Relaxed surfaces of TiTaBaNaO6 (F-43m)

Miller indices refer to the conventional cell with roughly a = 7.9 Å. A slab's termination, or an adsorbate's site, needn't be the most stable one. Unless it was free, the lattice is the bulk crystal's, which may come from another functional.

A (100) slab (3 Ba, 3 Na, 18 O, 3 Ta and 3 Ti atoms), relaxed in r2SCAN with the first 10 atoms held:
30
Lattice="5.6124 0 0 0 5.6124 0 0 0 25.7295" pbc="T T F"
Ta 0 0 11.869
O 1.409 1.409 11.869
O 4.203 1.409 11.869
Ti 2.806 2.806 11.869
O 1.409 4.203 11.869
O 4.203 4.203 11.869
O 2.806 2.806 13.845
O 0 0 13.861
Ba 2.806 0 13.853
Na 0 2.806 13.853
O 1.399 1.407 7.77
O 4.213 1.407 7.77
O 1.399 4.205 7.77
O 4.213 4.205 7.77
Ta 2.806 2.806 7.933
Ti 0 0 7.955
Na 2.806 0 9.638
O 0 0 9.761
Ba 0 2.806 9.84
O 2.806 2.806 9.779
O 1.397 1.406 15.887
O 4.215 1.406 15.887
O 1.397 4.207 15.887
O 4.215 4.207 15.887
Ti 0 0 16.037
Ta 2.806 2.806 15.973
Na 2.806 0 17.454
O 0 0 17.823
Ba 0 2.806 17.919
O 2.806 2.806 17.863

A (110) slab (4 Ba, 4 Na, 24 O, 4 Ta and 4 Ti atoms), relaxed in r2SCAN:
40
Lattice="5.6124 0 0 0 7.9371 0 0 0 27.0363" pbc="T T F"
O 1.376 0.039 7.919
O 4.236 0.039 7.919
O 2.806 5.609 8.777
Ba 0 6.065 8.836
Ta 2.806 0.223 8.991
Na 0 1.539 9.1
O 2.806 2.177 9.143
Ti 2.806 4.036 9.61
O 1.372 4.108 10.669
O 4.241 4.108 10.669
O 1.413 7.858 10.673
O 4.2 7.858 10.673
Ti 0 7.824 11.887
O 0 2.012 12.001
Ba 2.806 1.924 12.122
O 0 5.978 12.149
Na 2.806 6.071 12.144
Ta 0 3.943 12.216
O 1.404 0.007 13.532
O 4.208 0.007 13.532
O 1.402 3.976 13.504
O 4.21 3.976 13.504
Ta 2.806 7.911 14.82
O 2.806 2.01 14.887
Na 0 2.103 14.892
Ba 0 5.892 14.914
O 2.806 5.981 15.035
Ti 2.806 3.856 15.149
O 1.435 0.139 16.367
O 4.178 0.139 16.367
O 1.394 3.889 16.363
O 4.219 3.889 16.363
Ti 0 0.067 17.426
Na 2.806 5.507 17.937
O 0 6.146 17.894
Ta 0 4.191 18.045
Ba 2.806 2.097 18.2
O 0 1.641 18.259
O 1.43 4.008 19.118
O 4.182 4.008 19.118

A (211) slab (7 Ba, 7 Na, 42 O, 7 Ta and 7 Ti atoms), relaxed in r2SCAN with the first 26 atoms held:
70
Lattice="5.6124 0 0 0 13.7474 0 0 0 27.1477" pbc="T T F"
O 0 3.442 11.947
Ti 2.806 0 11.954
Na 2.806 3.437 11.954
Ta 2.806 6.874 11.954
O 0 10.306 11.96
Ba 2.806 10.311 11.954
O 1.409 1.141 12.76
O 4.203 1.141 12.76
O 1.397 8.024 12.767
O 4.215 8.024 12.767
Ta 0 2.291 13.574
Ba 0 5.728 13.574
O 2.806 5.723 13.581
Ti 0 9.165 13.574
Na 0 12.602 13.574
O 2.806 12.606 13.567
O 1.409 3.442 14.387
O 4.203 3.442 14.387
O 1.397 10.306 14.381
O 4.215 10.306 14.381
O 0 1.141 15.201
Ba 2.806 1.146 15.194
Ti 2.806 4.582 15.194
O 0 8.024 15.187
Na 2.806 8.019 15.194
Ta 2.806 11.456 15.194
O 2.95 1.484 7.441
O 2.81 8.433 7.499
Na 3.404 13.053 7.944
Ba 2.803 6.075 8.387
O 5.498 12.822 8.813
Ta 2.819 2.52 8.899
O 0.018 6.11 8.883
Ti 2.783 9.353 8.94
O 1.311 3.593 9.113
O 4.253 3.657 9.211
O 1.317 10.349 9.427
O 4.216 10.377 9.447
Ti 0.007 4.911 10.135
Ta 5.609 11.608 10.179
O 2.787 8.014 10.259
Ba 0.012 1.223 10.373
O 2.809 1.348 10.355
Na 5.603 8.216 10.496
O 1.479 5.697 11.1
O 4.205 5.764 11.119
O 1.405 12.686 11.127
O 4.175 12.674 11.172
O 1.466 5.723 15.989
O 4.176 5.66 16.002
O 4.137 12.597 16.044
O 1.367 12.505 16.055
Na 0.03 3.39 16.604
Ba 0.001 10.247 16.838
O 2.813 10.175 16.772
O 2.694 3.424 16.941
Ta 0.001 6.679 16.923
Ti 0.04 13.558 17.057
O 4.53 1.343 17.782
O 4.229 7.837 17.813
O 1.332 7.878 17.846
O 1.61 0.83 17.896
Ti 2.803 8.97 18.174
Ta 2.912 2.105 18.27
O 0.019 5.401 18.26
O 5.394 12.438 18.322
Na 3.028 12.127 18.69
Ba 2.78 5.507 18.753
O 2.846 9.956 19.54
O 2.863 3.111 19.763

A (210) slab (12 Ba, 12 Na, 72 O, 12 Ta and 12 Ti atoms), relaxed in r2SCAN with the first 60 atoms held:
120
Lattice="9.7209 0 0 -3.2403 14.491 0 0 0 27.347" pbc="T T F"
O 1.613 3.626 11.45
O 4.854 10.871 11.45
Ba 4.86 0 11.453
Na 6.481 3.623 11.453
Ba -1.62 7.246 11.453
O 3.247 7.243 11.457
Na 0 10.868 11.453
O -3.234 14.488 11.457
O 2.427 1.079 12.341
O 7.287 1.088 12.348
Ta 3.24 2.898 12.341
O -0.807 4.708 12.333
O 4.054 4.717 12.341
Ti 4.86 6.521 12.341
O 0.807 8.334 12.348
O 5.667 8.325 12.341
Ta 6.481 10.144 12.341
O -2.427 11.963 12.341
O 2.434 11.954 12.333
Ti -1.62 13.766 12.341
Ba 0 2.174 13.228
O 4.867 2.171 13.232
Na 1.62 5.796 13.228
O 6.474 5.799 13.224
O -1.613 9.416 13.232
Ba 3.24 9.419 13.228
O -0.007 13.045 13.224
Na 4.86 13.042 13.228
Ti 6.481 1.449 14.115
O 2.427 3.262 14.123
O 7.287 3.253 14.115
Ta 8.101 5.072 14.115
O -0.807 6.891 14.115
O 4.054 6.882 14.108
Ti 0 8.695 14.115
O 0.807 10.499 14.115
O 5.667 10.507 14.123
Ta 1.62 12.317 14.115
O -2.427 14.127 14.108
O 2.434 14.136 14.115
Na 3.24 0.725 15.003
O 8.094 0.728 14.999
O 0.007 4.344 15.006
Ba 4.86 4.347 15.003
O 1.613 7.973 14.999
Na 6.481 7.97 15.003
Ba -1.62 11.593 15.003
O 3.247 11.59 15.006
Ta 0 0 15.89
O 0.813 1.819 15.89
O 5.674 1.81 15.883
Ti 1.62 3.623 15.89
O 2.427 5.427 15.89
O 7.287 5.436 15.897
Ta 3.24 7.246 15.89
O -0.807 9.055 15.883
O 4.054 9.064 15.89
Ti 4.86 10.868 15.89
O 0.807 12.681 15.897
O 5.667 12.672 15.89
O -0.773 12.555 7.67
O 5.086 6.208 7.757
Na 4.311 8.246 7.793
O 7.276 10.15 7.802
O 4.054 0.66 8.298
O 5.653 3.765 8.481
O 7.359 7.361 8.756
O 2.467 7.592 8.846
Ta 0.312 13.361 8.803
O 9.111 0.269 8.88
Ta 6.435 5.658 8.853
Ti -1.743 9.099 8.938
Ti 5.069 2.152 8.986
Ba 6.621 12.301 9.201
O 1.719 12.346 9.51
O 8.14 4.838 9.579
Ba 3.157 5.255 9.551
O 0.023 8.884 9.635
O 6.457 1.389 9.729
Na 1.433 1.41 10.005
O -0.791 13.541 10.336
Ta 8.253 0.73 10.421
O 4.007 2.527 10.426
Ta 1.678 8.142 10.407
O 9.057 2.503 10.526
O 5.674 5.892 10.521
O 0.759 6.061 10.459
O 7.302 9.82 10.518
O 2.497 9.885 10.522
O 4.092 13.288 10.477
Ti -0.119 4.427 10.685
Ti 3.271 11.641 10.756
O 3.234 2.787 16.672
O 4.987 6.659 16.717
O 6.55 10.068 16.684
O -1.471 13.882 16.659
Na 7.919 2.565 16.763
Na 1.615 9.701 16.854
Ba 0.074 6.566 17.111
Ba 3.382 13.825 17.07
Ti 6.358 5.764 17.445
Ti -0.043 13.192 17.405
O 0.92 3.984 17.581
O 4.18 11.202 17.578
O 9.158 0.155 17.683
O 2.626 7.482 17.66
O 5.573 4.118 17.837
Ta 4.862 2.255 17.925
Ta -1.495 9.747 17.903
O 4.056 0.134 18.02
O -0.742 11.533 17.951
Na 3.103 4.83 18.225
Na 6.249 12.136 18.271
O 7.206 6.941 18.383
O 6.445 1.517 18.472
O -0.076 8.769 18.472
Ba 1.456 1.76 18.598
Ba 4.859 8.859 18.552
O 3.751 2.632 19.339
O 7.067 9.943 19.303
